Relaxed structures from a DFT study of interstitial H near the interface of Si3N4 on Si(001)

They can include metastable forms and reference structures, such as a clean host or a free molecule. Learned potentials proposed many of the starting structures, and made any amorphous part.

A periodic cell (H19N72Si163, charge -1), relaxed in r2SCAN:
254
Lattice="11.5491 0 0 0 11.5491 0 0.5542 0.4135 28.1478" pbc="T T T"
N 6.861 3.526 0.027
Si 6.564 8.945 0.044
N 11.401 5.024 0.087
N 6.557 10.633 0.119
H 0.117 5.982 0.284
N 4.038 3.929 0.464
N 4.157 0.218 0.569
Si 9.716 0.452 0.799
Si 9.924 4.552 0.98
Si 9.721 8.462 0.971
Si 2.48 3.457 1.148
Si 5.641 3.794 1.216
Si 2.549 11.514 1.237
Si 2.814 7.719 1.326
Si 5.645 11.409 1.411
Si 5.21 7.825 1.542
Si 9.969 2.362 2.219
Si 2.126 5.66 2.349
Si 9.77 6.384 2.377
Si 5.884 5.802 2.511
Si 9.635 10.199 2.481
Si 5.99 1.911 2.578
Si 2.164 9.632 2.576
Si 2.266 1.8 2.706
Si 5.712 9.67 2.925
Si 8.035 2.155 3.722
Si 0.184 6.049 3.708
Si 0.201 2.141 3.794
Si 7.873 6.044 3.773
Si 0.101 9.876 3.771
Si 3.966 5.766 3.894
Si 7.823 9.841 3.94
Si 4.144 1.924 4.059
Si 3.839 9.726 4.222
Si 0.181 4.101 5.118
Si 7.927 4.07 5.115
Si 0.164 0.215 5.2
Si 7.889 0.258 5.215
Si 0.168 7.92 5.151
Si 7.852 7.887 5.235
Si 4.043 3.92 5.308
Si 3.947 7.694 5.327
Si 4.002 0.113 5.497
Si 9.821 4.054 6.519
Si 9.798 0.168 6.593
Si 2.06 4.026 6.575
Si 6.021 4.024 6.562
Si 2.021 7.832 6.628
Si 5.936 7.835 6.598
Si 9.803 7.856 6.553
Si 2.011 0.191 6.697
Si 6.015 0.174 6.68
Si 9.8 2.137 7.908
Si 9.811 5.948 7.935
Si 2.034 2.142 7.996
Si 5.977 2.133 7.975
Si 2.052 5.92 7.983
Si 5.969 5.93 7.954
Si 5.969 9.75 7.979
Si 2.064 9.757 7.989
Si 9.803 9.765 7.953
Si 4.016 2.128 9.294
Si 7.904 2.146 9.321
Si 11.666 2.122 9.343
Si 4.022 5.943 9.288
Si 7.886 5.944 9.311
Si 11.697 5.919 9.347
Si 7.882 9.733 9.346
Si 4.021 9.764 9.32
Si 11.707 9.739 9.362
Si 4.004 0.174 10.608
Si 7.889 0.179 10.61
Si 11.724 0.164 10.638
Si 4.036 4.043 10.654
Si 11.674 4.026 10.715
Si 7.876 4.066 10.723
Si 4.015 7.83 10.701
Si 7.869 7.81 10.748
Si 11.718 7.811 10.747
H 2.061 5.81 11.128
Si 5.944 0.221 11.927
Si 2.101 0.234 11.99
Si 5.915 4.075 12.048
Si 2.106 4.331 11.953
Si 9.801 11.67 11.972
Si 9.791 4.058 12.091
Si 2.114 7.758 12.101
Si 5.913 7.826 12.106
Si 9.795 7.784 12.11
Si 5.879 2.123 13.324
Si 9.815 2.055 13.278
Si 2.151 2.225 13.268
Si 2.076 9.833 13.294
Si 5.971 9.868 13.283
Si 9.799 9.756 13.36
Si 5.871 5.908 13.571
Si 9.816 5.913 13.596
Si 2.158 5.949 13.694
Si 7.856 2.014 14.531
Si 11.768 2.034 14.566
Si 4.031 10.026 14.565
Si 7.862 9.738 14.678
Si 11.724 9.785 14.704
Si 3.996 2.199 14.77
Si 7.816 5.844 14.915
Si 11.763 5.931 15.029
Si 4.038 5.933 15.171
Si 7.85 11.717 15.928
Si 4.134 8.237 15.984
Si 11.652 11.737 16.004
Si 4.013 0.29 16.119
Si 7.873 3.74 16.076
Si 11.719 3.782 16.098
Si 7.77 7.865 16.148
Si 11.832 7.995 16.255
Si 4.009 3.794 16.571
H 9.586 9.803 17.167
Si 9.69 0.673 17.28
Si 9.802 3.144 17.28
Si 9.735 8.313 17.311
Si 2.361 8.684 17.398
Si 6.026 11.7 17.388
Si 1.994 11.788 17.396
Si 5.914 8.542 17.475
Si 6.175 3.215 17.637
Si 1.817 3.308 17.728
N 6.083 10.139 18.199
N 2.112 10.251 18.267
N 6.287 1.549 18.458
N 1.631 1.639 18.486
N 2.777 7.439 18.558
H 6.383 6.662 18.794
N 5.667 7.384 18.755
N 9.815 3.994 18.874
N 6.66 4.335 18.944
N 1.348 4.526 18.942
H 11.587 7.181 18.909
H 6.832 10.109 18.903
N 4.029 5.105 19.443
Si 4.188 6.838 19.41
Si 9.929 11.156 19.399
Si 1.359 7.335 19.544
N 11.132 9.889 19.452
Si 9.823 8.712 19.615
Si 8.236 4.065 19.666
Si 11.341 4.247 19.754
Si 1.246 10.149 19.793
Si 0.787 1.366 20.046
N 8.751 10.077 20.129
N 10.673 0.867 20.233
Si 6.425 1.684 20.21
Si 5.383 4.303 20.185
Si 2.48 4.896 20.262
H 10.053 1.653 20.394
N 7.834 2.616 20.613
N 1.635 8.734 20.559
N 5.116 2.706 20.7
N 0.511 2.924 20.656
N 1.752 6.333 20.822
N 1.594 11.535 20.813
H 4.007 10.246 20.871
N 9.303 7.758 20.991
H 6.142 8.671 21.025
N 8.401 5.045 21.084
N 4.165 7.175 21.191
N 10.961 5.066 21.269
N 6.001 0.56 21.503
Si 2.586 7.724 21.532
H 6.525 5.795 21.606
Si 8.356 9.214 21.6
N 5.791 5.101 21.669
Si 9.603 6.147 21.68
N 6.629 9.214 21.738
N 3.098 4.374 21.814
N 3.996 10.393 21.883
Si 11.257 3.485 22.04
Si 8.307 3.585 21.989
Si 4.895 1.795 22.151
Si 4.293 5.703 22.211
Si 2.66 11.472 22.226
Si 5.709 10.57 22.286
N 3.181 1.573 22.362
N 9.792 2.775 22.38
H 11.6 8.752 22.475
Si 2.512 3.105 22.832
H 11.031 11.566 22.797
N 11.315 7.969 23.053
N 2.419 8.075 23.12
N 0.828 3.038 23.215
N 8.97 9.534 23.234
N 9.296 6.411 23.418
N 7.997 3.802 23.705
N 5.448 2.03 23.813
Si 9.824 8.079 23.829
N 2.107 10.836 23.807
N 10.899 11.518 23.808
N 8.229 0.938 23.855
Si 9.112 2.409 23.899
N 4.224 5.942 23.918
Si 1.112 7.427 23.935
N 6.059 10.818 23.999
N 1.362 5.784 24.092
H 4.446 7.92 24.234
Si 9.235 11.075 24.177
Si 2.677 9.245 24.319
Si 6.594 0.877 24.44
N 3.087 3.524 24.374
H 0.6 5.27 24.525
Si 8.396 5.319 24.476
Si 2.831 5.198 24.744
N 4.311 8.817 24.692
Si 11.99 2.739 24.837
Si 0.806 11.535 24.772
N 7.047 6.293 24.886
Si 5.499 5.633 25.019
N 10.283 2.504 25.07
Si 4.472 2.79 25.066
N 1.414 8.429 25.331
Si 5.567 9.764 25.283
N 1.299 1.481 25.531
N 10.104 8.39 25.555
N 5.243 4.132 25.792
N 11.95 4.078 25.9
N 8.816 10.83 25.854
N 9.117 4.876 26.01
N 11.893 10.709 26.145
N 6.582 1.002 26.185
Si 10.31 3.714 26.249
N 3.93 1.724 26.31
N 6.989 8.833 26.278
Si 11.67 9.031 26.263
Si 6.774 7.07 26.443
Si 8.825 9.218 26.354
N 2.818 5.332 26.485
N 4.754 10.573 26.517
N 5.198 6.512 26.57
Si 2.311 1.711 26.938
Si 5.042 0.627 26.998
H 4.048 10.029 26.994
Si 8.007 11.932 27.03
Si 4.445 5.056 27.071
Si 1.42 4.57 27.158
H 10.265 3.246 27.631
Si 8.588 5.076 27.681
N 7.798 6.577 27.686
Si 12.001 11.072 27.824
N 9.039 1.322 27.897
N 2.061 3.175 27.935
H 2.987 8.315 28.043
N 11.607 9.242 28.027
N 2.042 11.877 27.991
H 7.754 2.972 28.121
H 8.389 7.306 28.076
N 8.847 8.997 28.063

A periodic cell (H19N72Si163, charge -1), relaxed in r2SCAN:
254
Lattice="11.5491 0 0 0 11.5491 0 0.5542 0.4135 28.1478" pbc="T T T"
N 6.866 3.533 0.023
Si 6.569 8.949 0.049
N 11.405 5.031 0.085
N 6.561 10.638 0.117
H 0.128 5.986 0.287
N 4.045 3.935 0.464
N 4.164 0.22 0.57
Si 9.72 0.456 0.797
Si 9.929 4.561 0.978
Si 9.725 8.467 0.974
Si 2.486 3.463 1.148
Si 5.649 3.801 1.215
Si 2.555 11.52 1.24
Si 2.82 7.729 1.332
Si 5.654 11.416 1.412
Si 5.216 7.834 1.549
Si 9.974 2.371 2.208
Si 2.132 5.668 2.351
Si 9.776 6.391 2.378
Si 5.892 5.809 2.513
Si 9.638 10.205 2.484
Si 6 1.919 2.575
Si 2.171 9.642 2.582
Si 2.272 1.807 2.705
Si 5.725 9.681 2.931
Si 8.048 2.165 3.716
Si 0.189 6.058 3.708
Si 0.199 2.149 3.781
Si 7.881 6.054 3.777
Si 0.105 9.885 3.774
Si 3.974 5.775 3.895
Si 7.833 9.851 3.957
Si 4.153 1.932 4.054
Si 3.85 9.738 4.226
Si 0.183 4.103 5.107
Si 7.939 4.076 5.113
Si 0.166 0.233 5.192
Si 7.902 0.28 5.22
Si 0.18 7.928 5.153
Si 4.048 3.925 5.303
Si 3.954 7.705 5.327
Si 7.861 7.89 5.251
Si 4.005 0.129 5.497
Si 9.833 4.063 6.522
Si 9.812 0.181 6.604
Si 2.059 4.032 6.559
Si 6.031 4.03 6.552
Si 2.032 7.848 6.632
Si 5.938 7.843 6.609
Si 9.819 7.863 6.565
Si 2.006 0.2 6.687
Si 6.023 0.198 6.675
Si 9.815 2.153 7.922
Si 2.04 2.154 7.98
Si 5.979 2.152 7.983
Si 2.067 5.923 7.962
Si 5.994 5.92 7.955
Si 9.825 5.95 7.952
Si 2.08 9.772 7.989
Si 6.001 9.778 7.967
Si 9.815 9.775 7.966
Si 4.005 2.163 9.299
Si 7.91 2.152 9.322
Si 4.035 5.909 9.253
Si 11.729 5.939 9.346
Si 7.897 5.96 9.323
Si 4.052 9.832 9.273
Si 11.693 2.153 9.354
Si 7.893 9.731 9.352
Si 11.728 9.744 9.361
H 2.334 7.903 9.592
Si 3.723 7.854 10.514
Si 4.029 0.201 10.595
Si 7.89 0.182 10.607
Si 11.714 0.176 10.627
Si 4.01 4.067 10.686
Si 7.879 4.071 10.718
Si 11.715 4.066 10.746
Si 7.818 7.819 10.766
Si 11.732 7.819 10.76
Si 5.951 0.216 11.934
Si 2.106 0.195 11.957
Si 5.775 7.816 12.011
Si 9.798 11.671 11.971
Si 2.114 4.087 12.102
Si 5.917 4.088 12.056
Si 9.796 4.074 12.096
Si 9.773 7.783 12.09
Si 2.075 7.821 12.197
Si 5.959 9.829 13.245
Si 2.146 2.1 13.349
Si 5.888 2.124 13.317
Si 9.804 2.059 13.27
Si 9.783 9.75 13.352
Si 2.064 9.858 13.358
Si 5.873 5.945 13.538
Si 2.131 5.921 13.64
Si 9.787 5.927 13.593
Si 7.855 2.019 14.538
Si 11.727 2.021 14.594
Si 4.051 10.022 14.571
Si 7.84 9.735 14.661
Si 11.69 9.785 14.722
Si 4.026 2.19 14.789
Si 7.791 5.845 14.912
Si 11.744 5.916 14.999
Si 4.035 5.92 15.117
Si 7.844 11.71 15.921
Si 4.117 8.219 15.973
Si 11.631 11.726 16.029
Si 4.013 0.278 16.127
Si 7.869 3.747 16.078
Si 11.708 3.784 16.104
Si 7.762 7.866 16.14
Si 11.832 7.978 16.248
Si 4 3.805 16.568
H 9.601 9.789 17.147
Si 9.671 0.676 17.291
Si 9.791 3.144 17.287
Si 9.73 8.298 17.306
Si 2.356 8.677 17.396
Si 6.027 11.7 17.388
Si 1.99 11.785 17.399
Si 5.904 8.531 17.464
Si 6.175 3.217 17.639
Si 1.812 3.309 17.728
N 6.07 10.133 18.187
N 2.11 10.245 18.265
N 6.285 1.549 18.458
N 1.631 1.639 18.486
N 2.773 7.435 18.557
N 5.662 7.38 18.749
H 6.384 6.665 18.799
N 9.813 3.996 18.878
N 6.657 4.335 18.946
N 1.345 4.526 18.943
H 11.583 7.179 18.913
H 6.812 10.096 18.896
N 4.027 5.102 19.442
Si 4.185 6.835 19.409
N 11.131 9.888 19.449
Si 9.927 11.154 19.402
Si 1.357 7.333 19.546
Si 9.822 8.71 19.611
Si 8.234 4.066 19.669
Si 11.339 4.247 19.757
Si 1.245 10.147 19.794
Si 0.786 1.365 20.048
N 8.749 10.074 20.127
N 10.673 0.866 20.233
Si 6.425 1.685 20.211
Si 5.38 4.302 20.187
Si 2.478 4.894 20.264
H 10.054 1.651 20.399
N 7.833 2.617 20.614
N 1.634 8.733 20.559
N 5.115 2.705 20.7
N 0.511 2.923 20.657
N 1.752 6.332 20.824
N 1.595 11.534 20.812
H 4.011 10.25 20.87
N 9.303 7.758 20.989
H 6.141 8.671 21.028
N 8.401 5.046 21.087
N 4.164 7.174 21.189
N 10.961 5.066 21.27
N 6.001 0.56 21.503
Si 2.586 7.725 21.533
H 6.526 5.793 21.605
Si 8.357 9.213 21.6
N 5.791 5.1 21.668
Si 9.604 6.147 21.681
N 6.63 9.214 21.739
N 3.099 4.373 21.814
N 3.997 10.393 21.882
Si 11.258 3.485 22.043
Si 8.308 3.586 21.991
Si 4.895 1.794 22.153
Si 4.294 5.703 22.212
Si 2.661 11.471 22.227
Si 5.71 10.57 22.288
N 3.181 1.573 22.363
N 9.793 2.775 22.38
H 11.603 8.756 22.48
Si 2.514 3.105 22.834
H 11.035 11.566 22.798
N 11.318 7.97 23.052
N 2.421 8.076 23.12
N 0.83 3.038 23.216
N 8.973 9.535 23.232
N 9.298 6.413 23.418
N 8 3.804 23.706
N 5.45 2.031 23.813
Si 9.827 8.081 23.831
N 2.109 10.836 23.807
N 10.902 11.519 23.809
N 8.232 0.94 23.854
Si 9.114 2.41 23.9
N 4.226 5.944 23.917
Si 1.114 7.428 23.936
N 6.061 10.82 23.999
N 1.364 5.785 24.092
H 4.449 7.921 24.235
Si 9.238 11.076 24.176
Si 2.679 9.245 24.32
Si 6.597 0.878 24.44
N 3.09 3.525 24.374
H 0.602 5.271 24.525
Si 8.398 5.322 24.476
Si 2.833 5.199 24.745
N 4.314 8.819 24.691
Si 11.993 2.74 24.839
Si 0.809 11.536 24.773
N 7.05 6.296 24.883
Si 5.502 5.636 25.018
N 10.286 2.506 25.07
Si 4.475 2.792 25.067
N 1.416 8.43 25.331
Si 5.57 9.766 25.285
N 1.303 1.482 25.531
N 10.107 8.393 25.555
N 5.247 4.135 25.79
N 11.954 4.079 25.902
N 8.818 10.832 25.852
N 9.122 4.882 26.007
N 11.898 10.711 26.146
N 6.586 1.005 26.184
Si 10.312 3.718 26.249
N 3.934 1.726 26.311
N 6.992 8.837 26.277
Si 11.673 9.034 26.265
Si 6.777 7.074 26.442
Si 8.828 9.221 26.355
N 2.821 5.336 26.485
N 4.756 10.576 26.516
N 5.201 6.516 26.568
Si 2.316 1.714 26.94
Si 5.046 0.63 27
H 4.055 10.03 26.999
Si 8.01 11.935 27.028
Si 4.449 5.06 27.071
Si 1.423 4.573 27.159
H 10.262 3.25 27.63
Si 8.594 5.083 27.679
N 7.802 6.583 27.683
Si 12.006 11.076 27.826
N 9.045 1.325 27.892
N 2.066 3.18 27.935
H 2.994 8.329 28.048
N 11.612 9.246 28.029
N 2.047 11.88 27.992
H 7.759 2.979 28.118
H 8.39 7.313 28.075
N 8.851 9.001 28.064

A periodic cell (H19N72Si163, charge -1), relaxed in r2SCAN:
254
Lattice="11.5491 0 0 0 11.5491 0 0.5542 0.4135 28.1478" pbc="T T T"
N 6.86 3.535 0.025
Si 6.566 8.951 0.045
N 11.401 5.03 0.084
N 6.559 10.64 0.119
H 0.12 5.987 0.281
N 4.038 3.938 0.463
N 4.158 0.222 0.568
Si 9.717 0.459 0.796
Si 9.925 4.559 0.977
Si 9.721 8.469 0.971
Si 2.479 3.464 1.145
Si 5.641 3.803 1.214
Si 2.55 11.522 1.237
Si 2.812 7.73 1.328
Si 5.647 11.417 1.41
Si 5.208 7.836 1.543
Si 9.97 2.371 2.214
Si 2.125 5.67 2.348
Si 9.77 6.391 2.375
Si 5.883 5.812 2.509
Si 9.633 10.208 2.482
Si 5.988 1.921 2.574
Si 2.163 9.643 2.578
Si 2.266 1.809 2.703
Si 5.714 9.682 2.926
Si 8.034 2.168 3.712
Si 0.183 6.06 3.706
Si 0.201 2.153 3.79
Si 7.872 6.054 3.771
Si 0.099 9.889 3.772
Si 3.965 5.777 3.893
Si 7.823 9.855 3.948
Si 4.143 1.936 4.056
Si 3.841 9.739 4.222
Si 0.181 4.112 5.117
Si 7.927 4.077 5.109
Si 0.165 7.931 5.149
Si 0.163 0.231 5.198
Si 7.889 0.282 5.213
Si 7.851 7.894 5.238
Si 4.042 3.931 5.307
Si 3.946 7.707 5.325
Si 4.001 0.129 5.496
Si 9.818 4.061 6.515
Si 9.797 0.191 6.592
Si 2.059 4.043 6.576
Si 6.023 4.031 6.556
Si 5.932 7.841 6.6
Si 2.019 7.85 6.624
Si 9.802 7.864 6.555
Si 2.01 0.211 6.696
Si 6.015 0.195 6.678
Si 9.808 2.156 7.92
Si 9.808 5.948 7.933
Si 9.793 9.785 7.94
Si 2.034 2.162 7.998
Si 5.972 2.15 7.983
Si 2.05 5.941 7.981
Si 5.967 5.928 7.952
Si 2.062 9.777 7.983
Si 5.974 9.767 7.965
Si 4.008 2.163 9.308
Si 7.904 2.154 9.322
Si 7.883 5.95 9.31
Si 11.694 5.947 9.343
Si 4.02 5.966 9.287
Si 7.88 9.742 9.342
Si 4.029 9.8 9.3
Si 11.692 9.779 9.341
Si 11.678 2.163 9.362
Si 4.003 0.195 10.606
Si 7.887 0.186 10.609
Si 11.723 0.189 10.637
Si 4 4.082 10.685
Si 7.877 4.072 10.722
Si 11.714 4.074 10.748
Si 7.864 7.817 10.745
Si 4.049 7.872 10.666
Si 11.673 7.859 10.709
H 2.077 6.119 11.129
Si 5.942 0.221 11.926
Si 5.911 4.084 12.049
Si 2.107 7.571 11.955
Si 2.101 11.716 11.989
Si 9.799 11.671 11.969
Si 2.112 4.135 12.092
Si 9.798 4.069 12.094
Si 5.914 7.836 12.102
Si 9.785 7.795 12.105
Si 2.077 9.728 13.245
Si 2.148 2.111 13.323
Si 5.879 2.125 13.319
Si 9.809 2.057 13.272
Si 5.964 9.87 13.287
Si 9.799 9.759 13.362
Si 5.87 5.914 13.569
Si 9.815 5.921 13.595
Si 2.156 5.903 13.688
Si 7.854 2.016 14.53
Si 4.005 10.008 14.544
Si 11.742 2.015 14.587
Si 7.859 9.74 14.675
Si 11.741 9.769 14.684
Si 4.014 2.18 14.788
Si 7.815 5.847 14.913
Si 11.762 5.917 15.025
Si 4.034 5.919 15.167
Si 7.847 11.716 15.926
Si 4.128 8.23 15.977
Si 11.646 11.708 16.007
Si 4.011 0.263 16.118
Si 7.872 3.74 16.076
Si 11.714 3.776 16.102
Si 7.769 7.867 16.146
Si 11.834 7.987 16.247
Si 4.01 3.788 16.577
H 9.594 9.796 17.162
Si 9.686 0.665 17.281
Si 9.798 3.136 17.282
Si 9.737 8.306 17.307
Si 2.359 8.678 17.395
Si 6.024 11.694 17.387
Si 1.991 11.78 17.394
Si 5.91 8.534 17.468
Si 6.176 3.207 17.639
Si 1.815 3.301 17.728
N 6.08 10.132 18.194
N 2.112 10.244 18.266
N 6.289 1.542 18.459
N 1.628 1.632 18.484
N 2.776 7.434 18.557
N 5.666 7.377 18.749
H 6.381 6.655 18.788
N 9.814 3.989 18.875
N 6.66 4.33 18.943
N 1.348 4.521 18.942
H 11.586 7.177 18.91
H 6.827 10.099 18.899
N 4.029 5.101 19.441
Si 4.187 6.834 19.407
Si 9.928 11.152 19.399
Si 1.359 7.331 19.544
N 11.132 9.886 19.452
Si 9.824 8.708 19.612
Si 8.236 4.062 19.666
Si 11.341 4.244 19.753
Si 1.246 10.145 19.793
Si 0.785 1.362 20.046
N 8.749 10.072 20.125
N 10.671 0.863 20.235
Si 6.426 1.681 20.211
Si 5.382 4.299 20.183
Si 2.48 4.893 20.261
H 10.052 1.65 20.395
N 7.834 2.615 20.615
N 1.634 8.731 20.559
N 5.116 2.703 20.698
N 0.51 2.92 20.655
N 1.753 6.33 20.822
N 1.594 11.532 20.812
H 4.008 10.245 20.871
N 9.304 7.757 20.991
H 6.141 8.67 21.026
N 8.401 5.045 21.084
N 4.165 7.172 21.188
N 10.961 5.064 21.267
N 6.002 0.559 21.505
Si 2.586 7.722 21.531
H 6.526 5.792 21.601
Si 8.357 9.212 21.598
N 5.792 5.098 21.666
Si 9.604 6.145 21.679
N 6.629 9.213 21.739
N 3.099 4.372 21.813
N 3.997 10.393 21.883
Si 11.257 3.484 22.04
Si 8.307 3.585 21.99
Si 4.895 1.793 22.151
Si 4.295 5.701 22.209
Si 2.66 11.471 22.225
Si 5.709 10.569 22.287
N 3.181 1.572 22.362
N 9.792 2.775 22.381
H 11.601 8.753 22.474
Si 2.513 3.104 22.831
H 11.032 11.567 22.796
N 11.316 7.971 23.052
N 2.421 8.076 23.119
N 0.829 3.038 23.214
N 8.971 9.535 23.233
N 9.298 6.411 23.418
N 7.997 3.804 23.705
N 5.449 2.032 23.812
Si 9.825 8.08 23.829
N 2.107 10.836 23.807
N 10.9 11.52 23.807
N 8.23 0.94 23.854
Si 9.112 2.41 23.9
N 4.226 5.943 23.915
Si 1.113 7.429 23.934
N 6.06 10.82 23.999
N 1.364 5.785 24.088
H 4.446 7.921 24.235
Si 9.236 11.076 24.175
Si 2.678 9.245 24.318
Si 6.595 0.878 24.439
N 3.088 3.525 24.372
H 0.601 5.27 24.516
Si 8.397 5.321 24.476
Si 2.832 5.2 24.741
N 4.311 8.818 24.692
Si 11.99 2.74 24.836
Si 0.807 11.537 24.77
N 7.049 6.296 24.884
Si 5.501 5.636 25.017
N 10.283 2.506 25.07
Si 4.473 2.792 25.065
N 1.414 8.43 25.33
Si 5.567 9.767 25.284
N 1.3 1.483 25.53
N 10.104 8.393 25.554
N 5.244 4.135 25.79
N 11.951 4.082 25.898
N 8.817 10.834 25.853
N 9.118 4.88 26.009
N 11.895 10.712 26.144
N 6.583 1.006 26.183
Si 10.311 3.719 26.248
N 3.931 1.727 26.309
N 6.99 8.837 26.278
Si 11.671 9.034 26.263
Si 6.775 7.074 26.441
Si 8.826 9.222 26.354
N 2.818 5.337 26.482
N 4.755 10.576 26.517
N 5.199 6.516 26.567
Si 2.312 1.715 26.937
Si 5.043 0.63 26.997
H 4.049 10.032 26.995
Si 8.008 11.937 27.028
Si 4.445 5.061 27.069
Si 1.42 4.575 27.155
H 10.271 3.255 27.632
Si 8.588 5.083 27.679
N 7.799 6.583 27.684
Si 12.002 11.077 27.822
N 9.041 1.329 27.893
N 2.062 3.181 27.932
H 2.986 8.33 28.044
N 11.608 9.248 28.028
N 2.042 11.882 27.99
H 7.752 2.98 28.119
H 8.388 7.313 28.075
N 8.847 9.002 28.063
